Relaxed crystal structures

Mn2Zn2N (P4/mmm), relaxed in r2SCAN:
{"group": "P4/mmm", "cell": {"a": 3.955, "c": 4.132}, "sites": [["Zn", "1a", 0, 0, 0], ["Zn", "1c", 0.5, 0.5, 0], ["Mn", "2e", 0, 0.5, 0.5], ["N", "1d", 0.5, 0.5, 0.5]]}

CeMn2Ge2N (P4/mmm), relaxed in r2SCAN:
{"group": "P4/mmm", "cell": {"a": 4.084, "c": 5.635}, "sites": [["Ce", "1a", 0, 0, 0], ["Mn", "2e", 0, 0.5, 0.5], ["Ge", "2h", 0.5, 0.5, 0.217], ["N", "1b", 0, 0, 0.5]]}

CeMnC (P42/mmc), relaxed in r2SCAN:
{"group": "P4_2/mmc", "cell": {"a": 3.851, "c": 6.998}, "sites": [["Ce", "2e", 0, 0, 0.25], ["Mn", "2b", 0.5, 0.5, 0], ["C", "2c", 0, 0.5, 0]]}

CeMn2 (Fd-3m), relaxed in r2SCAN:
{"group": "Fd-3m", "origin": 2, "cell": {"a": 7.785}, "sites": [["Ce", "8a", 0.125, 0.125, 0.125], ["Mn", "16d", 0.5, 0.5, 0.5]]}

CeScMn4 (I-4m2), relaxed in r2SCAN:
{"group": "I-4m2", "cell": {"a": 5.478, "c": 7.347}, "sites": [["Ce", "2a", 0, 0, 0], ["Sc", "2c", 0, 0.5, 0.25], ["Mn", "8i", 0.2499, 0, 0.3779]]}

MnMoN (I41md), relaxed in r2SCAN:
{"group": "I4_1md", "cell": {"a": 4.118, "c": 8.216}, "sites": [["N", "4a", 0, 0, 0], ["Mn", "4a", 0, 0, 0.2582], ["Mo", "4a", 0, 0, 0.7441]]}

SrMnN (P42/mmc), relaxed in r2SCAN:
{"group": "P4_2/mmc", "cell": {"a": 3.807, "c": 7.704}, "sites": [["Sr", "2e", 0, 0, 0.25], ["Mn", "2b", 0.5, 0.5, 0], ["N", "2c", 0, 0.5, 0]]}

CeMn2Ni3 (Cmmm), relaxed in r2SCAN:
{"group": "Cmmm", "cell": {"a": 5.271, "b": 8.435, "c": 4.095}, "sites": [["Ce", "2a", 0, 0, 0], ["Ni", "4i", 0, 0.3383, 0], ["Ni", "2c", 0.5, 0, 0.5], ["Mn", "4f", 0.25, 0.25, 0.5]]}
